Relaxed structures from a DFT study of these cases:
- HfCl4 adsorbed on a full inhibitor layer of methanesulfonic acid (bound by MeSO3H + OH* → CH3SO3* + H2O; 4.2 per nm²) on amorphous HfO2 with 6.7 OH per nm²
- the reaction [CH3O3S]* + HfCl4 → Cl* + [CH3O3S]HfCl3* at a full inhibitor layer of methanesulfonic acid (bound by MeSO3H + OH* → CH3SO3* + H2O; 4.2 per nm²) on amorphous HfO2 with 6.7 OH per nm²
- the reaction HfCl4 → HfCl3* + Cl* at a full inhibitor layer of methanesulfonic acid (bound by MeSO3H + OH* → CH3SO3* + H2O; 4.2 per nm²) on amorphous HfO2 with 6.7 OH per nm²
- the reaction O-H* + HfCl4 → O-HfCl3* + HCl at a full inhibitor layer of methanesulfonic acid (bound by MeSO3H + OH* → CH3SO3* + H2O; 4.2 per nm²) on amorphous HfO2 with 6.7 OH per nm²
- HfCl4 adsorbed on a full inhibitor layer of methanesulfonic acid (bound by MeSO3H + OH* → CH3SO3* + H2O; 4.2 per nm²), less one molecule per cell, on amorphous HfO2 with 6.7 OH per nm²
- the reaction O-H* + HfCl4 → O-HfCl3* + HCl at a full inhibitor layer of methanesulfonic acid (bound by MeSO3H + OH* → CH3SO3* + H2O; 4.2 per nm²), less one molecule per cell, on amorphous HfO2 with 6.7 OH per nm²
- the reaction HfCl4 → HfCl3* + Cl* at a full inhibitor layer of methanesulfonic acid (bound by MeSO3H + OH* → CH3SO3* + H2O; 4.2 per nm²), less one molecule per cell, on amorphous HfO2 with 6.7 OH per nm²
- the reaction [CH3O3S]* + HfCl4 → Cl* + [CH3O3S]HfCl3* at a full inhibitor layer of methanesulfonic acid (bound by MeSO3H + OH* → CH3SO3* + H2O; 4.2 per nm²), less one molecule per cell, on amorphous HfO2 with 6.7 OH per nm²

They can include metastable forms and reference structures, such as a clean host or a free molecule. Learned potentials proposed many of the starting structures, and made any amorphous part.

A slab (C5Cl4H24Hf29O73S5), relaxed in r2SCAN+rVV10 with the first 49 atoms held:
140
Lattice="11.0452 0 0 -0.3012 10.8186 0 0 0 32.5" pbc="T T F"
H 3.936 6.808 6
O 4.147 7.473 6.655
H 0.503 1.544 7.021
H 2.618 3.776 7.005
O 1.034 0.885 7.479
O 1.971 3.436 7.627
H 6.892 8.544 7.691
O 1.544 9.102 7.869
O 9.528 8.735 8.066
Hf 3.057 7.979 8.209
H 4.377 10.627 8.22
O 2.018 6.307 8.3
O 4.565 9.685 8.312
O 6.901 8.257 8.61
Hf -0.088 9.996 8.559
O 10.165 4.413 8.75
Hf 2.333 1.742 8.914
O 4.261 1.958 8.916
Hf 1.026 4.792 8.981
H 6.879 6.044 8.958
O 9.872 0.572 9.287
O 6.962 5.309 9.578
O 7.571 2.533 9.751
Hf 8.725 8.243 9.782
O 1.72 0.124 9.932
Hf 5.617 9.168 10.042
O 1.548 3.061 10.13
Hf 8.717 4.309 10.109
O 3.958 7.954 10.117
Hf 5.618 2.347 10.356
O 9.403 6.454 10.389
O 10.53 9.066 10.431
O 5.564 0.263 10.567
Hf 8.797 1.012 10.78
O 7.66 9.826 10.836
O 0.983 5.385 10.872
O 5.046 4.194 10.951
O 6.887 7.56 10.973
O 9.74 2.813 11.216
Hf 6.206 5.764 11.69
O 1.466 8.172 11.661
Hf 0.733 10.249 11.7
Hf -0.152 6.857 11.828
Hf 0.517 3.438 11.92
O 7.726 4.499 11.956
O 4.279 2.079 12.061
O 6.846 1.814 12.203
Hf 3.387 7.977 12.179
O 5.192 9.052 12.168
O 10.002 0.179 12.223
O 1.018 1.486 12.303
O 4.166 6.102 12.333
O 10.295 5.042 12.584
O 2.843 10.166 12.582
Hf 5.197 0.316 12.688
Hf 3.988 3.988 12.658
O 9.363 8.091 12.781
Hf 7.352 8.702 12.778
O 2.169 3.857 13.406
O 6.687 6.874 13.454
Hf 7.403 3.111 13.621
O 6.686 10.453 13.578
O 5.588 4.138 13.719
O 0.451 9.871 13.68
O 0.376 6.87 13.923
Hf 10.812 1.067 13.964
O -0.063 3.129 14.095
O 8.847 1.752 14.165
O 2.933 8.034 14.2
O 4.35 0.431 14.567
O 8.118 4.809 14.629
Hf 10.159 5.066 14.583
Hf 2.254 10.103 14.647
Hf 10.147 8.554 14.725
O 1.688 1.155 14.946
O 7.88 8.688 14.917
H 5.562 5.076 15.026
O 6.526 1.866 15.056
Hf 7.976 0.215 15.242
Hf 7.459 6.64 15.333
O 9.632 10.482 15.271
Hf 1.775 3.296 15.373
Hf 1.83 6.845 15.492
O 9.47 6.779 15.581
O 0.749 5.014 15.659
O 3.147 5.2 15.776
O 0.903 8.658 15.836
O 5.765 5.523 15.903
Hf 5.031 1.338 16.262
O 3.584 2.786 16.299
O 0.079 2.159 16.622
O 9.43 3.888 16.636
O 3.317 10.143 16.647
O 6.226 10.707 16.712
H 6.807 3.304 16.906
O 3.393 7.741 16.859
O 8.771 1.554 16.96
S 9.812 2.581 17.16
O 5.933 3.082 17.246
Hf 4.413 4.575 17.185
H 6.015 9.97 17.313
O 7.276 7.147 17.431
S 3.524 8.99 17.606
O 1.114 6.531 17.681
O 1.486 4.093 18.012
H 1.285 9.004 18.233
O 4.786 9.085 18.294
O 4.558 1.064 18.432
S 1.714 5.452 18.481
O 3.171 5.693 18.632
O 5.729 5.66 18.582
S 7.05 6.318 18.657
C 2.223 9.157 18.766
C 9.945 2.68 18.91
O 8.13 5.412 18.939
H 10.851 3.229 19.142
O 4.038 3.352 19.117
H 2.3 10.165 19.17
H 10.005 1.664 19.295
H 9.061 3.203 19.271
S 4.41 2.011 19.541
H 2.381 8.418 19.548
H 6.652 2.525 19.633
H 6.088 8.147 19.764
H -0.073 5.505 19.977
C 6.92 7.479 19.969
H 7.863 8.02 20.024
C 1.008 5.599 20.084
C 5.954 2.112 20.361
O 3.418 1.484 20.493
H 1.264 6.575 20.489
H 6.239 1.108 20.674
H 1.42 4.804 20.704
H 6.752 6.911 20.882
H 5.832 2.772 21.219
Cl 0.768 0.339 21.408
Cl 4.249 9.801 21.842
Hf 2.892 0.56 22.402
Cl 3.573 2.604 23.323
Cl 2.004 10.369 24.421

A slab (C5Cl4H24Hf29O73S5), relaxed in r2SCAN+rVV10 with the first 49 atoms held:
140
Lattice="11.0452 0 0 -0.3012 10.8186 0 0 0 32.5" pbc="T T F"
H 3.936 6.808 6
O 4.147 7.473 6.655
H 0.503 1.544 7.021
H 2.618 3.776 7.005
O 1.034 0.885 7.479
O 1.971 3.436 7.627
H 6.892 8.544 7.691
O 1.544 9.102 7.869
O 9.528 8.735 8.066
Hf 3.057 7.979 8.209
H 4.377 10.627 8.22
O 2.018 6.307 8.3
O 4.565 9.685 8.312
O 6.901 8.257 8.61
Hf -0.088 9.996 8.559
O 10.165 4.413 8.75
Hf 2.333 1.742 8.914
O 4.261 1.958 8.916
Hf 1.026 4.792 8.981
H 6.879 6.044 8.958
O 9.872 0.572 9.287
O 6.962 5.309 9.578
O 7.571 2.533 9.751
Hf 8.725 8.243 9.782
O 1.72 0.124 9.932
Hf 5.617 9.168 10.042
O 1.548 3.061 10.13
Hf 8.717 4.309 10.109
O 3.958 7.954 10.117
Hf 5.618 2.347 10.356
O 9.403 6.454 10.389
O 10.53 9.066 10.431
O 5.564 0.263 10.567
Hf 8.797 1.012 10.78
O 7.66 9.826 10.836
O 0.983 5.385 10.872
O 5.046 4.194 10.951
O 6.887 7.56 10.973
O 9.74 2.813 11.216
Hf 6.206 5.764 11.69
O 1.466 8.172 11.661
Hf 0.733 10.249 11.7
Hf -0.152 6.857 11.828
Hf 0.517 3.438 11.92
O 7.726 4.499 11.956
O 4.279 2.079 12.061
O 6.846 1.814 12.203
Hf 3.387 7.977 12.179
O 5.192 9.052 12.168
O 10 0.179 12.225
O 1.017 1.486 12.302
O 4.166 6.102 12.335
O 10.293 5.042 12.582
O 2.842 10.167 12.58
Hf 5.199 0.318 12.688
Hf 3.987 3.989 12.658
O 9.363 8.092 12.78
Hf 7.352 8.702 12.777
O 2.169 3.856 13.406
O 6.688 6.874 13.454
Hf 7.402 3.111 13.623
O 6.687 10.454 13.576
O 5.589 4.14 13.718
O 0.45 9.872 13.68
O 0.376 6.871 13.919
Hf 10.811 1.067 13.966
O -0.065 3.129 14.091
O 8.846 1.752 14.167
O 2.932 8.036 14.199
O 4.35 0.426 14.567
O 8.116 4.808 14.634
Hf 10.157 5.066 14.58
Hf 2.256 10.103 14.645
Hf 10.147 8.555 14.724
O 1.689 1.157 14.944
O 7.88 8.688 14.918
H 5.561 5.08 15.026
O 6.523 1.864 15.054
Hf 7.976 0.213 15.242
Hf 7.458 6.641 15.335
O 9.631 10.481 15.273
Hf 1.775 3.293 15.375
Hf 1.829 6.843 15.49
O 9.47 6.779 15.578
O 0.749 5.015 15.651
O 3.148 5.199 15.773
O 0.901 8.655 15.836
O 5.764 5.525 15.903
Hf 5.031 1.334 16.262
O 3.587 2.784 16.292
O 0.07 2.145 16.613
O 9.435 3.888 16.644
O 3.313 10.139 16.646
O 6.222 10.694 16.705
H 6.809 3.301 16.911
O 3.387 7.736 16.859
O 8.759 1.556 16.959
S 9.809 2.576 17.159
O 5.933 3.079 17.246
Hf 4.413 4.572 17.183
H 6.01 9.961 17.309
O 7.28 7.139 17.433
S 3.517 8.986 17.606
O 1.106 6.517 17.68
O 1.497 4.077 17.984
H 1.276 9.004 18.219
O 4.778 9.08 18.295
O 4.558 1.06 18.43
S 1.71 5.434 18.469
O 3.165 5.684 18.629
O 5.721 5.664 18.582
S 7.048 6.31 18.657
C 2.21 9.152 18.759
C 9.954 2.662 18.91
O 8.12 5.394 18.937
H 10.877 3.182 19.139
O 4.037 3.347 19.115
H 2.285 10.157 19.168
H 9.987 1.643 19.288
H 9.087 3.207 19.28
S 4.41 2.007 19.54
H 2.361 8.406 19.536
H 6.651 2.533 19.635
H 6.101 8.144 19.769
H -0.083 5.46 19.957
C 6.93 7.472 19.969
H 7.877 8.007 20.018
C 0.997 5.553 20.071
C 5.956 2.11 20.359
O 3.419 1.481 20.493
H 1.251 6.522 20.495
H 6.246 1.105 20.664
H 1.408 4.748 20.678
H 6.764 6.906 20.884
H 5.832 2.763 21.222
Cl 0.761 0.343 21.4
Cl 4.245 9.785 21.819
Hf 2.888 0.542 22.393
Cl 3.571 2.578 23.334
Cl 1.997 10.327 24.399

A slab (C5Cl4H24Hf29O73S5), relaxed in r2SCAN+rVV10 with the first 49 atoms held:
140
Lattice="11.0452 0 0 -0.3012 10.8186 0 0 0 32.5" pbc="T T F"
H 3.936 6.808 6
O 4.147 7.473 6.655
H 0.503 1.544 7.021
H 2.618 3.776 7.005
O 1.034 0.885 7.479
O 1.971 3.436 7.627
H 6.892 8.544 7.691
O 1.544 9.102 7.869
O 9.528 8.735 8.066
Hf 3.057 7.979 8.209
H 4.377 10.627 8.22
O 2.018 6.307 8.3
O 4.565 9.685 8.312
O 6.901 8.257 8.61
Hf -0.088 9.996 8.559
O 10.165 4.413 8.75
Hf 2.333 1.742 8.914
O 4.261 1.958 8.916
Hf 1.026 4.792 8.981
H 6.879 6.044 8.958
O 9.872 0.572 9.287
O 6.962 5.309 9.578
O 7.571 2.533 9.751
Hf 8.725 8.243 9.782
O 1.72 0.124 9.932
Hf 5.617 9.168 10.042
O 1.548 3.061 10.13
Hf 8.717 4.309 10.109
O 3.958 7.954 10.117
Hf 5.618 2.347 10.356
O 9.403 6.454 10.389
O 10.53 9.066 10.431
O 5.564 0.263 10.567
Hf 8.797 1.012 10.78
O 7.66 9.826 10.836
O 0.983 5.385 10.872
O 5.046 4.194 10.951
O 6.887 7.56 10.973
O 9.74 2.813 11.216
Hf 6.206 5.764 11.69
O 1.466 8.172 11.661
Hf 0.733 10.249 11.7
Hf -0.152 6.857 11.828
Hf 0.517 3.438 11.92
O 7.726 4.499 11.956
O 4.279 2.079 12.061
O 6.846 1.814 12.203
Hf 3.387 7.977 12.179
O 5.192 9.052 12.168
O 10.002 0.178 12.222
O 1.017 1.486 12.301
O 4.164 6.102 12.334
O 10.294 5.042 12.584
O 2.842 10.167 12.581
Hf 5.196 0.317 12.689
Hf 3.987 3.989 12.657
O 9.364 8.092 12.78
Hf 7.352 8.702 12.779
O 2.168 3.853 13.406
O 6.686 6.875 13.454
Hf 7.4 3.115 13.621
O 6.686 10.454 13.577
O 5.587 4.142 13.716
O 0.449 9.872 13.679
O 0.376 6.871 13.922
Hf 10.81 1.066 13.963
O -0.066 3.128 14.093
O 8.846 1.754 14.161
O 2.934 8.038 14.201
O 4.348 0.429 14.568
O 8.116 4.813 14.63
Hf 10.159 5.068 14.584
Hf 2.254 10.098 14.649
Hf 10.147 8.554 14.724
O 1.686 1.157 14.942
O 7.882 8.686 14.916
H 5.553 5.093 15.033
O 6.524 1.869 15.055
Hf 7.976 0.219 15.239
Hf 7.458 6.642 15.336
O 9.63 10.483 15.27
Hf 1.771 3.286 15.372
Hf 1.831 6.843 15.495
O 9.471 6.78 15.58
O 0.752 5.012 15.653
O 3.152 5.208 15.777
O 0.906 8.661 15.834
O 5.763 5.531 15.91
Hf 5.031 1.339 16.262
O 3.582 2.785 16.294
O 0.075 2.161 16.621
O 9.433 3.895 16.632
O 3.313 10.145 16.655
O 6.222 10.695 16.699
H 6.804 3.312 16.914
O 3.395 7.743 16.863
O 8.765 1.562 16.953
S 9.809 2.587 17.158
O 5.928 3.086 17.248
Hf 4.407 4.577 17.19
H 6.017 9.965 17.308
O 7.286 7.133 17.44
S 3.522 8.991 17.614
O 1.112 6.532 17.672
O 1.481 4.094 18.008
H 1.285 9.025 18.25
O 4.784 9.086 18.303
O 4.581 1.061 18.426
S 1.704 5.453 18.479
O 3.162 5.694 18.638
O 5.718 5.663 18.587
S 7.048 6.304 18.663
C 2.226 9.151 18.782
C 9.934 2.682 18.908
O 8.115 5.383 18.945
H 10.839 3.231 19.146
O 4.012 3.339 19.109
H 2.321 10.146 19.214
H 9.994 1.665 19.288
H 9.048 3.204 19.265
S 4.376 1.997 19.534
H 2.375 8.386 19.54
H 6.615 2.508 19.719
H 6.114 8.147 19.764
H -0.095 5.491 19.955
C 6.932 7.464 19.977
H 7.885 7.987 20.038
C 0.982 5.603 20.074
O 3.356 1.429 20.432
C 5.885 2.105 20.421
H 1.217 6.587 20.472
H 1.405 4.823 20.706
H 6.152 1.108 20.764
H 6.748 6.897 20.887
Cl 0.65 0.334 21.265
H 5.729 2.782 21.26
Hf 2.536 1.131 22.434
Cl 2.944 3.442 22.668
Cl 4.029 10.464 22.714
Cl 1.624 0.855 24.562

A slab (C5H24Hf28O73S5), relaxed in r2SCAN+rVV10 with the first 49 atoms held:
135
Lattice="11.0452 0 0 -0.3012 10.8186 0 0 0 30" pbc="T T F"
H 3.936 6.808 6
O 4.147 7.473 6.655
H 0.503 1.544 7.021
H 2.618 3.776 7.005
O 1.034 0.885 7.479
O 1.971 3.436 7.627
H 6.892 8.544 7.691
O 1.544 9.102 7.87
O 9.528 8.735 8.066
Hf 3.057 7.979 8.209
H 4.377 10.627 8.22
O 2.018 6.307 8.3
O 4.565 9.685 8.312
O 6.901 8.257 8.61
Hf -0.088 9.996 8.559
O 10.165 4.413 8.75
Hf 2.333 1.742 8.914
O 4.261 1.958 8.916
Hf 1.026 4.792 8.981
H 6.879 6.044 8.958
O 9.872 0.572 9.287
O 6.962 5.309 9.578
O 7.571 2.533 9.751
Hf 8.725 8.243 9.782
O 1.72 0.124 9.932
Hf 5.617 9.168 10.042
O 1.548 3.061 10.13
Hf 8.717 4.309 10.109
O 3.958 7.954 10.117
Hf 5.618 2.347 10.356
O 9.403 6.454 10.389
O 10.53 9.066 10.431
O 5.564 0.263 10.567
Hf 8.797 1.012 10.78
O 7.66 9.826 10.836
O 0.983 5.385 10.872
O 5.046 4.194 10.951
O 6.887 7.56 10.973
O 9.74 2.813 11.216
Hf 6.206 5.764 11.69
O 1.466 8.172 11.661
Hf 0.733 10.249 11.7
Hf -0.152 6.857 11.828
Hf 0.517 3.438 11.92
O 7.726 4.499 11.956
O 4.279 2.079 12.061
O 6.846 1.814 12.203
Hf 3.387 7.977 12.179
O 5.192 9.052 12.168
O 10.002 0.179 12.224
O 1.018 1.487 12.303
O 4.165 6.102 12.335
O 10.293 5.043 12.581
O 2.842 10.167 12.582
Hf 5.197 0.318 12.691
Hf 3.99 3.988 12.659
O 9.363 8.093 12.78
Hf 7.353 8.701 12.776
O 2.17 3.863 13.408
O 6.689 6.872 13.452
Hf 7.4 3.11 13.623
O 6.689 10.454 13.572
O 5.589 4.143 13.72
O 0.45 9.872 13.68
O 0.377 6.871 13.921
Hf 10.81 1.067 13.964
O -0.065 3.13 14.09
O 8.848 1.755 14.167
O 2.932 8.037 14.203
O 4.351 0.423 14.572
O 8.117 4.807 14.635
Hf 10.158 5.07 14.578
Hf 2.256 10.105 14.646
Hf 10.146 8.556 14.725
O 1.684 1.158 14.947
O 7.877 8.686 14.918
H 5.545 5.1 15.041
O 6.528 1.862 15.052
Hf 7.971 0.214 15.237
Hf 7.456 6.636 15.331
O 9.629 10.482 15.273
Hf 1.773 3.295 15.369
Hf 1.828 6.847 15.493
O 9.47 6.78 15.577
O 0.744 5.015 15.656
O 3.141 5.215 15.799
O 0.899 8.66 15.839
O 5.758 5.541 15.916
Hf 5.029 1.345 16.275
O 3.585 2.794 16.271
O 0.068 2.154 16.618
O 9.424 3.889 16.652
O 3.312 10.141 16.652
O 6.225 10.695 16.701
H 6.798 3.331 16.828
O 3.377 7.743 16.88
O 8.763 1.551 16.967
S 9.805 2.577 17.161
O 5.946 3.102 17.215
Hf 4.405 4.564 17.204
H 6.01 9.967 17.308
O 7.314 7.115 17.445
S 3.52 8.997 17.615
O 1.095 6.532 17.685
O 1.485 4.093 17.996
H 1.29 9.085 18.256
O 4.786 9.084 18.301
O 4.56 1.081 18.396
S 1.699 5.45 18.475
O 5.724 5.673 18.599
O 3.149 5.703 18.655
S 7.056 6.303 18.67
C 2.235 9.175 18.791
C 9.954 2.667 18.912
O 8.117 5.386 18.989
H 10.865 3.211 19.134
O 4.049 3.359 19.076
H 2.367 10.157 19.248
H 10.013 1.647 19.285
H 9.075 3.187 19.285
S 4.414 2.01 19.547
H 6.676 2.564 19.452
H 2.359 8.383 19.525
H 6.127 8.174 19.733
H -0.116 5.471 19.936
C 6.94 7.49 19.962
H 7.895 8.009 20.012
C 0.961 5.57 20.067
C 6.033 2.159 20.231
H 6.357 1.169 20.543
O 3.527 1.491 20.549
H 1.203 6.542 20.49
H 1.368 4.768 20.68
H 6.752 6.943 20.884
H 5.974 2.835 21.082

A slab (C5H24Hf28O73S5), relaxed in r2SCAN+rVV10 with the first 49 atoms held:
135
Lattice="11.0452 0 0 -0.3012 10.8186 0 0 0 30" pbc="T T F"
H 3.936 6.808 6
O 4.147 7.473 6.655
H 0.503 1.544 7.021
H 2.618 3.776 7.005
O 1.034 0.885 7.479
O 1.971 3.436 7.627
H 6.892 8.544 7.691
O 1.544 9.102 7.87
O 9.528 8.735 8.066
Hf 3.057 7.979 8.209
H 4.377 10.627 8.22
O 2.018 6.307 8.3
O 4.565 9.685 8.312
O 6.901 8.257 8.61
Hf -0.088 9.996 8.559
O 10.165 4.413 8.75
Hf 2.333 1.742 8.914
O 4.261 1.958 8.916
Hf 1.026 4.792 8.981
H 6.879 6.044 8.958
O 9.872 0.572 9.287
O 6.962 5.309 9.578
O 7.571 2.533 9.751
Hf 8.725 8.243 9.782
O 1.72 0.124 9.932
Hf 5.617 9.168 10.042
O 1.548 3.061 10.13
Hf 8.717 4.309 10.109
O 3.958 7.954 10.117
Hf 5.618 2.347 10.356
O 9.403 6.454 10.389
O 10.53 9.066 10.431
O 5.564 0.263 10.567
Hf 8.797 1.012 10.78
O 7.66 9.826 10.836
O 0.983 5.385 10.872
O 5.046 4.194 10.951
O 6.887 7.56 10.973
O 9.74 2.813 11.216
Hf 6.206 5.764 11.69
O 1.466 8.172 11.661
Hf 0.733 10.249 11.7
Hf -0.152 6.857 11.828
Hf 0.517 3.438 11.92
O 7.726 4.499 11.956
O 4.279 2.079 12.061
O 6.846 1.814 12.203
Hf 3.387 7.977 12.179
O 5.192 9.052 12.168
O 10.002 0.18 12.223
O 1.019 1.487 12.303
O 4.165 6.103 12.334
O 10.292 5.042 12.581
O 2.842 10.167 12.581
Hf 5.196 0.318 12.691
Hf 3.989 3.988 12.659
O 9.363 8.092 12.779
Hf 7.353 8.702 12.776
O 2.17 3.864 13.408
O 6.687 6.873 13.453
Hf 7.399 3.109 13.623
O 6.689 10.454 13.57
O 5.589 4.144 13.719
O 0.45 9.872 13.68
O 0.376 6.871 13.92
Hf 10.812 1.067 13.965
O -0.064 3.13 14.091
O 8.849 1.755 14.167
O 2.933 8.036 14.203
O 4.352 0.421 14.572
O 8.115 4.807 14.636
Hf 10.157 5.069 14.578
Hf 2.257 10.106 14.647
Hf 10.145 8.556 14.724
O 1.685 1.157 14.948
O 7.878 8.686 14.916
H 5.545 5.098 15.041
O 6.528 1.861 15.051
Hf 7.972 0.214 15.236
Hf 7.454 6.637 15.331
O 9.63 10.482 15.273
Hf 1.775 3.298 15.371
Hf 1.828 6.847 15.493
O 9.468 6.78 15.576
O 0.744 5.017 15.655
O 3.14 5.21 15.798
O 0.898 8.658 15.839
O 5.758 5.538 15.916
Hf 5.03 1.342 16.276
O 3.587 2.792 16.272
O 0.068 2.153 16.616
O 9.425 3.889 16.649
O 3.312 10.138 16.651
O 6.227 10.692 16.699
H 6.8 3.326 16.829
O 3.377 7.741 16.879
O 8.762 1.551 16.965
S 9.805 2.577 17.158
O 5.948 3.097 17.216
Hf 4.406 4.56 17.204
H 6.013 9.963 17.305
O 7.309 7.119 17.444
S 3.52 8.994 17.614
O 1.097 6.528 17.686
O 1.491 4.088 17.99
H 1.29 9.087 18.254
O 4.786 9.081 18.3
O 4.558 1.078 18.395
S 1.702 5.445 18.473
O 5.729 5.667 18.599
O 3.152 5.7 18.654
S 7.058 6.305 18.669
C 2.234 9.173 18.79
C 9.954 2.667 18.909
O 8.125 5.395 18.985
H 10.867 3.209 19.132
O 4.052 3.356 19.078
H 2.368 10.153 19.25
H 10.01 1.647 19.283
H 9.076 3.19 19.283
S 4.414 2.006 19.547
H 6.679 2.553 19.455
H 2.356 8.377 19.522
H 6.113 8.163 19.74
H -0.112 5.461 19.937
C 6.935 7.489 19.964
H 7.884 8.02 20.009
C 0.966 5.559 20.067
C 6.034 2.15 20.233
H 6.354 1.157 20.543
O 3.525 1.489 20.548
H 1.209 6.529 20.493
H 1.373 4.754 20.676
H 6.76 6.938 20.885
H 5.977 2.824 21.085

A slab (C5Cl3H23Hf29O73S5), relaxed in r2SCAN+rVV10 with the first 49 atoms held:
138
Lattice="11.0452 0 0 -0.3012 10.8186 0 0 0 32.5" pbc="T T F"
H 3.936 6.808 6
O 4.147 7.473 6.655
H 0.503 1.544 7.021
H 2.618 3.776 7.005
O 1.034 0.885 7.479
O 1.971 3.436 7.627
H 6.892 8.544 7.691
O 1.544 9.102 7.869
O 9.528 8.735 8.066
Hf 3.057 7.979 8.209
H 4.377 10.627 8.22
O 2.018 6.307 8.3
O 4.565 9.685 8.312
O 6.901 8.257 8.61
Hf -0.088 9.996 8.559
O 10.165 4.413 8.75
Hf 2.333 1.742 8.914
O 4.261 1.958 8.916
Hf 1.026 4.792 8.981
H 6.879 6.044 8.958
O 9.872 0.572 9.287
O 6.962 5.309 9.578
O 7.571 2.533 9.751
Hf 8.725 8.243 9.782
O 1.72 0.124 9.932
Hf 5.617 9.168 10.042
O 1.548 3.061 10.13
Hf 8.717 4.309 10.109
O 3.958 7.954 10.117
Hf 5.618 2.347 10.356
O 9.403 6.454 10.389
O 10.53 9.066 10.431
O 5.564 0.263 10.567
Hf 8.797 1.012 10.78
O 7.66 9.826 10.836
O 0.983 5.385 10.872
O 5.046 4.194 10.951
O 6.887 7.56 10.973
O 9.74 2.813 11.216
Hf 6.206 5.764 11.69
O 1.466 8.172 11.661
Hf 0.733 10.249 11.7
Hf -0.152 6.857 11.828
Hf 0.517 3.438 11.92
O 7.726 4.499 11.956
O 4.279 2.079 12.061
O 6.846 1.814 12.203
Hf 3.387 7.977 12.179
O 5.192 9.052 12.168
O 9.949 0.179 12.278
O 0.989 1.485 12.309
O 4.196 6.1 12.374
O 10.312 5.046 12.601
O 2.816 10.195 12.57
Hf 5.153 0.305 12.703
Hf 4.006 3.981 12.669
Hf 7.384 8.686 12.733
O 9.396 8.09 12.763
O 2.143 3.881 13.314
O 6.698 6.877 13.435
O 6.659 10.397 13.516
Hf 7.354 3.075 13.7
O 0.404 9.924 13.691
O 5.562 3.987 13.795
O 0.406 6.913 13.923
Hf 10.835 1.091 13.977
O -0.062 3.143 14.151
O 2.974 8.075 14.17
O 8.879 1.703 14.255
O 4.349 0.437 14.601
O 8.12 4.788 14.646
Hf 10.184 5.092 14.602
Hf 10.203 8.532 14.748
Hf 2.232 10.169 14.667
O 7.974 8.731 14.851
O 1.633 1.189 14.974
Hf 7.974 0.122 15.133
O 6.59 1.608 15.11
H 4.975 6.005 15.175
Hf 1.814 3.414 15.325
Hf 7.464 6.619 15.299
O 9.483 6.784 15.511
Hf 1.912 6.9 15.499
O 9.746 10.539 15.616
O 0.795 5.124 15.682
O 3.208 5.202 15.658
O 0.97 8.712 15.779
O 5.593 5.99 15.924
Hf 4.974 1.549 16.334
O 3.452 2.788 16.336
O 9.55 4.157 16.701
O 3.574 7.932 16.704
O 3.064 10.323 16.734
O 5.871 3.251 16.835
O 0.47 2.734 16.873
Hf 4.524 4.581 17.157
O 5.289 9.555 17.16
O 7.596 10.576 17.167
S 3.881 9.212 17.315
O 9.367 1.837 17.359
S 10.195 3.072 17.414
O 7.509 6.876 17.403
H 6.865 10.139 17.627
O 1.442 6.79 17.672
Hf 9.623 10.615 17.829
Cl 9.954 8.312 18.069
O 5.044 1.151 18.398
O 1.71 4.451 18.354
Cl 1.027 0.418 18.611
O 5.985 5.433 18.594
S 2.044 5.828 18.616
O 3.515 5.993 18.651
S 7.197 6.257 18.716
H 6.984 3.014 18.999
O 4.194 3.358 19.027
H 2.338 9.062 19.007
C 3.425 9.152 19.003
C 10.283 3.434 19.127
H 10.489 4.488 19.245
O 8.3 5.56 19.309
H 6.049 8.233 19.251
H 3.895 8.274 19.442
S 4.888 2.158 19.527
H 9.303 3.194 19.534
H 3.728 10.083 19.481
H 0.017 2.804 19.55
C 6.792 7.619 19.751
C 6.531 2.634 19.915
H 7.704 8.193 19.913
Cl 8.944 0.013 20.02
H 0.338 6.322 20.136
C 1.425 6.298 20.196
H 7.056 1.757 20.286
H 1.798 7.29 20.443
O 4.265 1.544 20.657
H 6.475 3.418 20.668
H 6.412 7.221 20.691
H 1.769 5.559 20.917
